Relaxed structures from a DFT study of an O vacancy near the interface of HfO2/SiO2 on Si(001)

They can include metastable forms and reference structures, such as a clean host or a free molecule. Learned potentials proposed many of the starting structures, and made any amorphous part.

A periodic cell (H4Hf33O129Si122, charge +1, net moment 1 μB), relaxed in r2SCAN:
288
Lattice="10.8885 0 0 0 10.8885 0 1.0762 -0.3654 37.9438" pbc="T T T"
Si 4.129 3.774 0.187
O 8.336 8.125 0.165
Si 9.51 9.248 0.25
Si 1.624 1.804 0.273
Si 2.053 7.042 0.356
Si 4.136 9.391 0.391
Si 7.184 7.034 0.522
Si 7.678 1.848 0.604
Si 9.285 3.669 0.62
Si 2.847 0.099 1.519
Si 0.297 8.145 1.529
Si 5.726 2.727 1.604
Si 3.132 5.435 1.633
Si 8.58 0.021 1.72
Si 0.212 2.809 1.817
Si 8.325 5.432 1.782
Si 5.658 8.255 1.776
Si 4.31 1.36 2.94
Si 1.581 9.564 2.949
Si 1.661 4.181 3.039
Si 9.825 6.813 2.985
Si 6.964 4.098 3.114
Si 4.39 6.794 3.098
Si 7.096 9.606 3.053
Si 9.889 1.322 3.162
Si 2.955 8.197 4.34
Si 5.675 0.041 4.375
Si 2.997 2.746 4.352
Si 8.412 2.715 4.395
Si 0.278 5.501 4.403
Si 8.458 8.185 4.364
Si 0.326 -0.038 4.476
Si 5.696 5.465 4.507
Si 9.791 4.101 5.74
Si 4.332 9.539 5.737
Si 1.671 1.384 5.771
Si 7.035 1.386 5.755
Si 4.305 4.09 5.786
Si 7.108 6.839 5.781
Si 1.612 6.867 5.754
Si 9.79 9.52 5.779
Si 3.006 0.021 7.141
Si 8.407 0.012 7.093
Si 0.264 2.735 7.107
Si 5.692 2.744 7.123
Si 2.953 5.486 7.108
Si 8.448 5.456 7.137
Si 0.252 8.174 7.146
Si 5.707 8.191 7.116
Si 4.367 1.386 8.504
Si 9.762 1.373 8.459
Si 1.605 4.127 8.47
Si 7.051 4.096 8.483
Si 4.337 6.816 8.476
Si 9.79 6.818 8.518
Si 1.617 9.539 8.485
Si 7.071 9.555 8.482
Si 11.098 -0.013 9.815
Si 8.391 2.716 9.839
Si 2.998 2.792 9.815
Si 5.692 5.454 9.848
Si 2.993 8.187 9.844
Si 5.738 0.03 9.854
Si 11.14 5.451 9.868
Si 8.408 8.185 9.861
Si 1.603 1.391 11.06
Si 9.724 4.095 11.185
Si 1.623 6.827 11.206
Si 7.028 6.827 11.213
Si 4.393 9.545 11.187
Si 7.067 1.365 11.274
Si 4.357 4.111 11.258
Si 9.745 9.544 11.255
Si 3.004 0.094 12.393
Si 11.097 2.663 12.422
Si 5.713 2.733 12.648
Si 3 5.518 12.595
Si 8.377 5.47 12.568
Si 5.715 8.189 12.624
Si 11.145 8.177 12.57
Si 8.365 -0.034 12.687
Si 1.56 4.048 13.705
Si 1.702 9.614 13.736
Si 4.313 1.32 13.929
Si 9.818 1.333 13.918
Si 9.766 6.823 13.933
Si 7.046 4.128 14.02
Si 4.284 6.925 14.04
Si 7.032 9.49 14.151
Si 2.649 2.521 15.062
Si 10.969 5.186 15.074
Si 0.586 0.187 15.155
Si 8.758 2.974 15.184
Si 3.304 8.778 15.219
Si 5.123 10.406 15.24
Si 5.876 5.769 15.306
Si 8.265 7.853 15.459
O 1.599 1.388 15.607
O 9.876 4.086 15.681
O 7.086 6.768 15.763
H 0.872 5.81 16.158
O 3.062 3.343 16.404
O 8.194 2.195 16.508
H 5.4 -0.05 16.64
O 11.215 10.245 16.552
O 5.131 5.411 16.713
O 2.506 8.651 16.683
O 8.923 8.111 16.952
Si 1.296 9.36 17.527
O 6.472 3.541 17.89
Si 7.863 2.719 18.003
Si 2.592 3.393 17.95
O 10.036 5.921 17.984
O 1.068 3.984 18.082
Si 5.315 4.648 18.115
Si 9.796 7.512 18.192
O 11.236 8.251 18.227
O 9.219 3.482 18.506
O 2.681 1.908 18.563
O 3.826 4.222 18.632
Si 10.499 4.503 18.64
O 1.972 10.265 18.689
O 7.461 1.501 18.963
O 5.946 5.567 19.295
Si 2.065 0.77 19.51
O 9.013 7.741 19.629
O 11.448 1.287 19.875
O 6.661 10.076 19.981
O 10.712 4.755 20.217
Si 7.53 0.549 20.251
O 9.124 0.254 20.451
Si 6.363 5.182 20.811
O 2.923 0.594 20.867
Si 10.392 1.037 21.045
O 7.809 4.536 21.105
Si 9.183 7.99 21.224
Hf 5.982 8.8 21.297
O 5.262 4.15 21.446
O 6.347 6.655 21.518
O 7.066 1.217 21.642
O 10.338 8.963 21.607
O 3.236 5.758 21.677
Hf 9.704 4.471 21.818
O 10.023 2.418 21.897
O 4.135 8.234 21.921
O 7.831 8.56 22.044
O 9.309 6.583 22.089
O 2.817 3.149 22.174
Si 3.867 4.362 22.201
O 1.533 7.7 22.156
O 11.064 0.293 22.325
Si 2.994 7.182 22.383
O 5.389 10.271 22.57
Hf 3.116 1.04 22.776
Hf 0.678 9.239 23.123
O 11.266 4.818 23.155
Hf 7.553 6.628 23.326
O 2.571 9.962 23.294
Hf 6.556 0.855 23.522
O 4.875 1.955 23.574
O 1.574 1.82 23.754
O 6.442 5.005 23.846
Hf 10.414 1.552 23.937
O 3.819 4.588 23.864
O 8.386 1.989 24.01
O 8.833 4.865 23.957
O 3.317 7.194 24.062
O 5.856 7.604 24.059
Hf 4.426 9.188 24.117
Hf 1.819 3.833 24.181
Hf 10.398 6.038 24.731
O 11.435 7.832 24.664
O 10.599 10.61 24.719
O 8.689 7.448 24.793
O 6.201 10.149 24.887
Hf 7.482 3.608 25.021
Hf 5.009 5.923 25.001
O 3.701 0.342 25.068
O 10.967 3.069 25.265
O 6.551 1.675 25.546
O 1.342 5.481 25.48
Hf 4.511 2.209 25.706
O 2.686 3.02 25.918
O 5.561 4.014 25.96
Hf 2.133 7.314 26.008
O 3.689 8.772 26.025
O 6.649 6.293 26.359
O 3.728 6.009 26.535
O 8.576 9.757 26.527
O 9.741 5.991 26.608
Hf 6.805 -0.236 26.743
O 1.421 0.774 26.849
Hf 8.264 7.583 26.785
Hf 10.5 10.418 26.759
O 7.953 3.767 26.926
O 1.256 9.117 26.864
Hf 2.999 10.481 26.888
O 9.885 1.443 27.046
Hf 0.914 2.719 27.157
O 4.641 0.927 27.369
O 6.435 8.856 27.583
Hf 6.462 4.932 27.908
O 9.948 7.934 28.019
O 1.911 6.897 28.079
O 7.217 1.13 28.205
O 10.353 3.909 28.205
O 2.201 3.789 28.349
Hf 8.831 2.498 28.361
O 4.86 3.702 28.504
Hf 3.345 5.466 28.518
O 7.99 6.168 28.57
Hf 9.922 5.856 28.74
O 5.17 6.422 28.889
O 2.762 9.718 28.853
O 10.598 10.319 28.854
Hf 11.707 8.503 28.956
Hf 5.536 1.868 29.206
O 0.899 1.878 29.339
O 7.245 3.458 29.419
Hf 5.682 8.381 29.402
O 5.324 10.519 29.705
O 3.672 1.533 29.938
O 11.03 6.948 30.121
Hf 2.302 2.982 30.241
O 9.247 1.88 30.269
O 2.831 5.084 30.419
O 7.311 8.272 30.37
Hf 10.88 0.494 30.518
Hf 3.496 10.378 30.545
O 9.484 4.669 30.729
O 0.965 9.368 30.86
O 4.333 8.52 30.951
O 5.826 2.444 31.283
Hf 7.875 3.234 31.37
O 1.903 0.889 31.614
O 0.968 3.663 31.732
Si 7.664 8.397 31.937
Si 10.5 4.529 31.967
O 6.981 4.894 32.113
Hf 11.122 7.882 32.105
O 9.897 0.003 32.198
O 3.517 3.401 32.163
O 9.126 7.83 32.173
O 2.319 7.201 32.269
O 7.434 9.928 32.409
Hf 2.46 5.172 32.5
O 7.843 1.666 32.63
Si 4.815 2.551 32.56
O 11.159 5.827 32.643
O 6.456 7.58 32.745
O 3.077 9.866 32.798
Si 8.46 0.21 32.862
Si 2.659 0.531 33.037
O 4.198 1.11 32.971
O 9.527 3.689 33.048
O 4.636 5.96 32.967
Hf 3.939 7.984 32.987
Si 6.28 5.951 33.08
O 5.553 3.174 33.906
O 11.14 8.696 33.928
O 1.845 1.028 34.3
O 8.568 0.061 34.513
O 2.349 5.124 34.459
O 7.029 5.837 34.541
Si 9.511 3.477 34.682
O 3.278 7.589 34.826
O 10.707 2.509 35.14
O 8.037 2.711 35.134
O 9.155 7.492 35.223
Si 6.232 2.821 35.307
Si 10.691 8.099 35.347
O 9.369 4.9 35.366
Si 11.682 1.183 35.543
Si 8.306 6.149 35.514
Si 2.337 6.4 35.453
Si 7.907 1 35.595
O 6.287 1.211 35.602
O 11.692 6.883 35.709
O 5.835 3.698 36.575
O 10.817 9.189 36.58
O 1.751 1.272 36.858
O 2.815 5.887 36.913
O 8.568 0.847 37.006
O 7.706 6.132 37.011
H 5.902 9.561 37.124
H 10.813 3.698 37.212
O 3.952 2.411 37.761
O 4.158 7.867 37.844

A periodic cell (H4Hf33O129Si122, charge +2), relaxed in r2SCAN:
288
Lattice="10.8885 0 0 0 10.8885 0 1.0762 -0.3654 37.9438" pbc="T T T"
O 2.974 2.623 0.036
Si 4.163 3.724 0.179
O 8.471 8.119 0.214
Si 9.618 9.27 0.246
Si 2.14 7.016 0.302
Si 4.276 9.334 0.402
Si 1.807 1.572 0.474
Si 9.42 3.548 0.486
Si 7.307 7.012 0.459
Si 7.792 1.738 0.554
Si 0.411 8.129 1.535
Si 5.849 2.684 1.565
Si 3.179 5.386 1.631
Si 8.473 5.346 1.673
Si 3.051 10.862 1.697
Si 0.285 2.714 1.813
Si 5.785 8.182 1.792
Si 8.671 10.864 1.789
Si 9.924 6.751 2.929
Si 4.484 1.331 2.98
Si 1.731 4.111 3.018
Si 1.688 9.479 3.014
Si 7.094 4.054 3.053
Si 4.471 6.733 3.076
Si 7.192 9.542 3.075
Si 9.975 1.278 3.202
Si 5.801 -0.006 4.427
Si 3.095 2.696 4.362
Si 8.497 2.683 4.418
Si 0.356 5.441 4.398
Si 3.06 8.117 4.391
Si 8.563 8.107 4.367
Si 5.802 5.399 4.476
Si 0.422 10.798 4.511
Si 9.876 4.061 5.749
Si 1.766 1.338 5.781
Si 7.144 1.343 5.786
Si 4.408 4.043 5.776
Si 1.697 6.788 5.765
Si 7.19 6.778 5.769
Si 4.426 9.494 5.753
Si 9.881 9.457 5.784
Si 8.507 -0.045 7.123
Si 0.35 2.689 7.127
Si 5.775 2.695 7.146
Si 3.049 5.421 7.129
Si 5.799 8.135 7.133
Si 3.092 -0.03 7.167
Si 8.523 5.405 7.157
Si 0.34 8.112 7.165
Si 4.443 1.342 8.52
Si 9.85 1.325 8.475
Si 1.69 4.074 8.485
Si 7.126 4.05 8.498
Si 4.419 6.769 8.485
Si 9.861 6.772 8.527
Si 1.695 9.49 8.495
Si 7.152 9.504 8.494
Si 0.289 -0.064 9.846
Si 5.813 -0.018 9.876
Si 3.071 2.739 9.851
Si 8.465 2.665 9.867
Si 0.326 5.403 9.886
Si 5.765 5.406 9.878
Si 3.068 8.14 9.867
Si 8.482 8.135 9.89
Si 1.673 1.34 11.087
Si 9.791 4.056 11.196
Si 1.69 6.784 11.216
Si 7.094 6.784 11.233
Si 4.462 9.502 11.198
Si 7.132 1.32 11.293
Si 4.424 4.066 11.282
Si 9.812 9.499 11.274
Si 3.073 0.049 12.44
Si 11.158 2.618 12.456
Si 8.44 5.422 12.606
Si 3.06 5.477 12.621
Si 11.207 8.125 12.599
Si 8.424 -0.083 12.714
Si 5.777 2.687 12.683
Si 5.774 8.15 12.652
Si 1.61 4.018 13.72
Si 1.76 9.562 13.754
Si 9.867 1.29 13.933
Si 4.374 1.284 13.97
Si 7.098 4.089 14.045
Si 9.824 6.78 13.959
Si 4.327 6.902 14.051
Si 7.081 9.451 14.17
Si 2.689 2.494 15.101
Si 11.028 5.147 15.122
Si 0.631 0.136 15.184
Si 8.804 2.923 15.233
Si 5.909 5.737 15.34
Si 3.349 8.748 15.276
Si 5.186 10.375 15.289
Si 8.315 7.815 15.49
O 1.647 1.339 15.595
O 9.935 4.033 15.681
O 7.137 6.723 15.758
H 0.936 5.768 16.199
O 3.05 3.333 16.427
O 8.224 2.147 16.534
O 11.254 10.188 16.555
H 5.489 -0.088 16.683
O 5.115 5.417 16.714
O 2.544 8.622 16.717
O 8.965 8.103 16.956
Si 1.325 9.326 17.577
O 6.487 3.561 17.799
Si 7.852 2.712 18.023
Si 2.583 3.377 17.99
O 10.038 5.901 17.961
O 1.063 3.979 18.102
Si 5.32 4.638 18.122
Si 9.811 7.487 18.224
O 11.263 8.207 18.24
O 9.215 3.473 18.499
O 2.665 1.884 18.565
O 3.835 4.202 18.633
Si 10.491 4.497 18.676
O 1.983 10.257 18.707
O 7.381 1.526 18.977
O 5.954 5.552 19.283
Si 2.048 0.764 19.548
O 9.001 7.734 19.619
O 11.421 1.273 19.864
O 6.609 10.087 19.975
O 10.681 4.778 20.235
Si 7.482 0.552 20.262
O 9.086 0.282 20.401
Si 6.328 5.2 20.828
O 2.9 0.599 20.893
Si 10.347 1.05 21.035
O 7.768 4.538 21.099
Si 9.144 8.01 21.226
Hf 5.922 8.835 21.329
O 5.206 4.179 21.436
O 6.309 6.684 21.498
O 10.303 8.988 21.573
O 7.038 1.216 21.653
O 3.181 5.779 21.667
Hf 9.654 4.488 21.848
O 9.975 2.439 21.867
O 4.069 8.255 21.866
O 7.795 8.59 22.03
O 9.259 6.603 22.076
O 1.475 7.719 22.149
O 2.772 3.164 22.167
Si 3.811 4.385 22.201
O 11.003 0.311 22.318
Si 2.941 7.21 22.37
O 5.314 10.314 22.577
Hf 3.075 1.066 22.817
Hf 11.511 9.258 23.122
O 11.218 4.845 23.153
Hf 7.505 6.669 23.327
O 2.51 9.979 23.296
Hf 6.502 0.889 23.541
O 4.831 2.002 23.58
O 1.51 1.849 23.748
O 6.389 5.047 23.824
Hf 10.353 1.575 23.934
O 3.758 4.621 23.858
O 8.781 4.898 23.939
O 8.327 2.034 23.996
O 3.272 7.234 24.048
O 5.802 7.656 24.02
Hf 4.361 9.229 24.134
Hf 1.763 3.86 24.191
Hf 10.344 6.067 24.738
O 11.384 7.856 24.659
O 10.521 10.633 24.701
O 8.644 7.491 24.776
O 6.135 10.19 24.889
O 3.635 0.388 25.047
Hf 7.424 3.648 25.019
Hf 4.951 5.963 24.984
O 10.897 3.102 25.251
O 6.5 1.712 25.55
O 1.287 5.511 25.485
Hf 4.453 2.25 25.722
O 2.624 3.047 25.917
O 5.503 4.054 25.929
Hf 2.079 7.346 26.016
O 3.623 8.817 26.028
O 6.591 6.323 26.32
O 3.681 6.046 26.527
O 8.498 9.795 26.524
O 9.658 6.011 26.593
Hf 6.729 -0.195 26.754
O 1.336 0.812 26.81
Hf 8.197 7.623 26.77
Hf 10.422 10.46 26.755
O 7.882 3.802 26.926
O 1.185 9.15 26.851
Hf 2.909 10.519 26.896
O 9.794 1.483 27.04
Hf 0.822 2.752 27.155
O 4.578 0.95 27.358
O 6.35 8.872 27.541
Hf 6.387 4.966 27.884
O 9.88 7.955 27.996
O 1.872 6.945 28.084
O 7.138 1.174 28.205
O 10.271 3.945 28.189
O 2.105 3.839 28.335
Hf 8.753 2.538 28.378
O 4.776 3.72 28.441
Hf 3.283 5.494 28.522
O 7.895 6.23 28.544
Hf 9.826 5.884 28.737
O 10.506 10.345 28.822
O 5.126 6.433 28.879
Hf 11.624 8.537 28.945
O 2.645 9.823 28.857
Hf 5.455 1.921 29.195
O 11.672 1.898 29.305
O 7.133 3.483 29.421
Hf 5.681 8.39 29.375
O 5.292 10.547 29.675
O 3.571 1.567 29.899
O 10.945 6.964 30.107
Hf 2.184 2.995 30.207
O 9.137 1.933 30.292
O 7.364 8.446 30.279
O 2.813 5.069 30.421
Hf 10.759 0.501 30.512
Hf 3.501 10.416 30.529
O 9.355 4.746 30.653
O 4.245 8.508 30.829
O 11.687 9.375 30.839
O 5.709 2.494 31.314
Hf 7.75 3.241 31.396
O 11.714 3.728 31.645
O 1.66 0.903 31.682
Si 10.361 4.595 31.896
Si 7.58 8.479 31.877
O 9.722 -0.053 32.11
O 6.935 4.951 32.135
Hf 11.013 7.904 32.085
O 3.305 3.311 32.155
O 2.226 7.148 32.191
O 9.008 7.865 32.227
Si 4.603 2.441 32.524
Hf 2.313 5.134 32.478
O 6.272 7.624 32.469
O 7.28 9.959 32.454
O 4.055 0.903 32.593
O 11.035 5.856 32.627
O 2.9 9.739 32.648
O 7.759 1.685 32.701
Si 8.356 0.207 32.899
O 9.395 3.741 32.943
Hf 3.868 7.925 32.857
Si 2.518 0.391 32.972
O 4.581 5.93 32.978
Si 6.22 6.053 33.031
O 11.18 8.743 33.914
O 5.003 2.804 34.054
O 2.244 5.141 34.443
O 8.607 -0.029 34.507
O 2.051 0.689 34.481
O 7.273 3.788 34.535
Si 8.878 3.751 34.506
O 6.975 6.341 34.473
O 3.25 7.588 34.747
Si 6.102 2.935 35.217
O 9.317 5.144 35.165
O 9.297 2.414 35.295
O 9.17 7.726 35.317
Si 10.736 8.198 35.346
Si 2.314 6.431 35.402
Si 8.279 6.389 35.429
Si 8.34 1.107 35.589
O 6.758 1.522 35.657
Si 2.57 -0.218 35.794
O 11.7 6.964 35.761
O 5.609 3.705 36.569
O 10.934 9.283 36.608
O 2.845 5.916 36.867
O 7.741 6.232 36.968
O 8.703 0.592 37.067
O 2.108 0.743 37.057
H 10.973 3.52 37.069
H 6.012 9.572 37.161
O 4.293 7.817 37.873

A periodic cell (H4Hf33O129Si122, charge +1, net moment 1 μB), relaxed in r2SCAN:
288
Lattice="10.8885 0 0 0 10.8885 0 1.0762 -0.3654 37.9438" pbc="T T T"
O 2.882 2.736 0.222
O 8.322 8.117 0.209
Si 9.47 9.265 0.237
Si 4.037 3.883 0.264
Si 2.007 7.05 0.345
Si 1.61 1.741 0.402
Si 4.113 9.387 0.387
Si 7.522 1.806 0.53
Si 7.208 6.966 0.476
Si 9.197 3.587 0.57
Si 0.252 8.15 1.534
Si 2.84 0.049 1.599
Si 5.694 2.799 1.631
Si 8.489 0.027 1.694
Si 3.032 5.479 1.717
Si 5.64 8.199 1.727
Si 0.1 2.764 1.836
Si 8.325 5.383 1.785
Si 4.285 1.389 2.946
Si 1.565 4.159 3.047
Si 9.795 6.798 2.979
Si 1.539 9.536 2.982
Si 7.042 9.579 3.022
Si 6.939 4.11 3.144
Si 4.348 6.816 3.115
Si 9.785 1.299 3.177
Si 5.638 0.037 4.369
Si 2.938 2.742 4.362
Si 8.356 2.711 4.437
Si 0.22 5.49 4.432
Si 2.918 8.198 4.384
Si 8.41 8.172 4.357
Si 5.652 5.472 4.523
Si 0.262 10.841 4.481
Si 4.294 9.554 5.749
Si 1.612 1.378 5.772
Si 6.987 1.367 5.772
Si 4.258 4.086 5.787
Si 9.74 4.096 5.766
Si 1.574 6.847 5.771
Si 7.063 6.842 5.79
Si 9.741 9.502 5.782
Si 8.368 0 7.112
Si 0.221 2.732 7.13
Si 5.641 2.735 7.135
Si 2.917 5.474 7.132
Si 5.668 8.198 7.133
Si 2.956 0.025 7.155
Si 8.396 5.455 7.16
Si 0.21 8.163 7.159
Si 4.318 1.385 8.518
Si 9.721 1.365 8.47
Si 1.567 4.119 8.488
Si 7.003 4.088 8.492
Si 4.3 6.815 8.485
Si 9.747 6.813 8.531
Si 1.575 9.533 8.491
Si 7.032 9.55 8.5
Si 11.061 -0.018 9.833
Si 2.959 2.788 9.842
Si 5.697 0.03 9.871
Si 8.351 2.711 9.856
Si 11.101 5.448 9.887
Si 5.653 5.451 9.866
Si 2.955 8.185 9.859
Si 8.371 8.179 9.883
Si 1.566 1.382 11.075
Si 9.687 4.09 11.196
Si 1.588 6.825 11.217
Si 6.993 6.819 11.228
Si 4.358 9.539 11.198
Si 7.029 1.362 11.289
Si 4.321 4.109 11.276
Si 9.709 9.54 11.269
Si 2.97 0.089 12.416
Si 11.064 2.659 12.444
Si 2.967 5.52 12.613
Si 8.342 5.462 12.592
Si 5.683 8.187 12.643
Si 11.112 8.175 12.589
Si 8.331 -0.037 12.705
Si 5.681 2.733 12.67
Si 1.53 4.048 13.715
Si 1.672 9.607 13.753
Si 4.283 1.315 13.943
Si 9.788 1.325 13.931
Si 9.738 6.817 13.943
Si 7.014 4.121 14.043
Si 4.252 6.926 14.053
Si 7.004 9.487 14.166
Si 2.623 2.526 15.082
Si 10.945 5.186 15.093
Si 0.559 0.183 15.182
Si 8.732 2.963 15.21
Si 3.278 8.778 15.242
Si 5.845 5.77 15.33
Si 5.099 10.408 15.26
Si 8.246 7.85 15.479
O 1.567 1.394 15.609
O 9.851 4.081 15.678
O 7.062 6.768 15.762
H 0.853 5.813 16.169
O 3.047 3.348 16.411
O 8.185 2.177 16.528
O 11.199 10.242 16.571
H 5.381 -0.046 16.658
O 5.092 5.431 16.728
O 2.486 8.652 16.698
O 8.913 8.107 16.957
Si 1.282 9.362 17.558
O 6.477 3.574 17.846
Si 7.85 2.729 18.021
Si 2.583 3.391 17.968
O 10.024 5.918 17.976
O 1.06 3.988 18.078
Si 5.31 4.659 18.13
Si 9.782 7.505 18.208
O 11.223 8.243 18.233
O 9.218 3.482 18.501
O 2.674 1.899 18.555
O 3.825 4.214 18.64
Si 10.494 4.507 18.656
O 1.963 10.269 18.703
O 7.409 1.534 18.985
O 5.952 5.577 19.293
Si 2.068 0.775 19.534
O 8.995 7.745 19.628
O 0.567 1.298 19.889
O 6.659 10.086 19.982
O 10.719 4.77 20.22
Si 7.523 0.56 20.261
O 9.125 0.285 20.411
Si 6.386 5.203 20.815
O 2.937 0.6 20.875
Si 10.383 1.053 21.05
O 7.829 4.542 21.076
Si 9.192 8.008 21.226
Hf 5.99 8.821 21.323
O 5.28 4.17 21.436
O 6.382 6.68 21.505
O 10.367 8.97 21.568
O 7.081 1.217 21.658
O 3.248 5.772 21.66
Hf 9.713 4.483 21.836
O 10.025 2.438 21.892
O 4.138 8.246 21.87
O 9.317 6.599 22.077
O 1.541 7.708 22.149
O 7.856 8.593 22.053
O 2.848 3.156 22.166
Si 3.884 4.38 22.192
O 11.028 0.295 22.331
Si 3.007 7.2 22.366
O 5.377 10.299 22.581
Hf 3.147 1.05 22.794
O 11.29 4.833 23.143
Hf 0.685 9.248 23.119
Hf 7.578 6.66 23.335
O 2.575 9.971 23.285
Hf 6.573 0.863 23.545
O 4.899 1.977 23.587
O 1.583 1.827 23.73
O 3.833 4.617 23.848
O 6.466 5.03 23.812
O 8.856 4.882 23.945
Hf 10.428 1.553 23.954
O 8.403 1.999 24.004
O 3.341 7.225 24.042
O 5.873 7.638 24.03
Hf 4.427 9.212 24.13
Hf 1.84 3.843 24.171
Hf 10.426 6.048 24.734
O 11.458 7.844 24.658
O 10.629 10.615 24.728
O 8.728 7.47 24.786
O 6.212 10.16 24.895
Hf 7.498 3.624 25.005
Hf 5.033 5.942 24.977
O 3.708 0.351 25.056
O 10.991 3.09 25.252
O 6.576 1.686 25.548
O 1.375 5.494 25.467
Hf 4.536 2.217 25.722
O 2.709 3.025 25.897
O 5.583 4.029 25.919
Hf 2.15 7.331 26.009
O 3.708 8.787 26.032
O 6.694 6.29 26.314
O 3.756 6.037 26.505
O 8.598 9.781 26.521
O 9.784 6.007 26.607
Hf 6.814 -0.236 26.758
O 1.448 0.79 26.845
Hf 8.293 7.6 26.782
Hf 10.516 10.437 26.783
O 7.99 3.771 26.898
O 1.273 9.132 26.87
Hf 3.012 10.488 26.906
O 9.916 1.469 27.024
Hf 0.926 2.729 27.147
O 4.684 0.902 27.35
O 6.494 8.823 27.558
Hf 6.501 4.929 27.878
O 9.964 7.95 28.026
O 1.94 6.916 28.072
O 7.258 1.145 28.188
O 10.378 3.925 28.203
O 2.223 3.806 28.316
Hf 8.866 2.507 28.371
O 4.894 3.676 28.429
Hf 3.37 5.481 28.486
O 8.011 6.184 28.542
Hf 9.942 5.864 28.748
O 5.215 6.398 28.844
O 2.761 9.736 28.872
O 10.605 10.344 28.867
Hf 0.822 8.522 28.974
Hf 5.586 1.897 29.185
O 0.904 1.872 29.34
O 7.286 3.485 29.393
Hf 5.762 8.332 29.384
O 5.406 10.491 29.649
O 3.717 1.518 29.883
O 11.062 6.938 30.116
Hf 2.336 2.97 30.185
O 9.259 1.892 30.27
O 2.922 5.109 30.383
O 7.372 8.2 30.372
Hf 3.612 10.376 30.517
Hf 10.878 0.496 30.58
O 9.51 4.681 30.747
O 4.403 8.483 30.895
O 0.886 9.366 30.884
O 5.832 2.542 31.22
Hf 7.911 3.253 31.383
O 1.922 0.857 31.598
O 1.034 3.707 31.626
Si 7.696 8.409 31.939
Si 10.557 4.513 31.956
O 3.449 3.348 32.073
O 7.058 4.918 32.104
Hf 11.146 7.868 32.126
O 9.156 7.847 32.214
O 9.857 0.111 32.276
O 2.379 7.207 32.251
O 7.443 9.958 32.304
Hf 2.494 5.181 32.44
Si 4.799 2.584 32.479
O 7.773 1.72 32.627
O 11.223 5.816 32.633
O 3.163 9.824 32.711
O 4.282 1.065 32.782
O 6.487 7.594 32.761
Si 8.381 0.259 32.912
O 4.71 5.942 32.939
Hf 4.039 7.952 32.945
Si 2.75 0.478 32.966
O 9.758 3.589 33.065
Si 6.357 5.945 33.098
O 5.303 3.275 33.868
O 11.191 8.718 33.926
O 2.049 0.892 34.32
O 2.452 5.164 34.422
O 8.226 0.076 34.538
O 7.163 5.845 34.519
Si 10 3.44 34.72
O 3.406 7.603 34.815
O 11.538 2.922 35.067
O 8.809 2.504 35.264
O 9.625 4.91 35.281
O 9.249 7.463 35.255
Si 10.753 8.122 35.345
Si 2.105 2.108 35.414
Si 4.971 2.723 35.384
Si 2.437 6.434 35.421
Si 7.793 1.26 35.543
O 6.178 1.59 35.543
Si 8.474 6.054 35.462
O 11.815 6.958 35.717
O 5.312 3.803 36.589
O 10.815 9.206 36.596
O 1.966 1.351 36.864
O 2.855 5.878 36.902
O 8.14 0.784 37.048
O 7.859 5.985 36.974
H 5.838 9.595 37.124
H 10.781 3.662 37.2
O 4.104 7.886 37.869
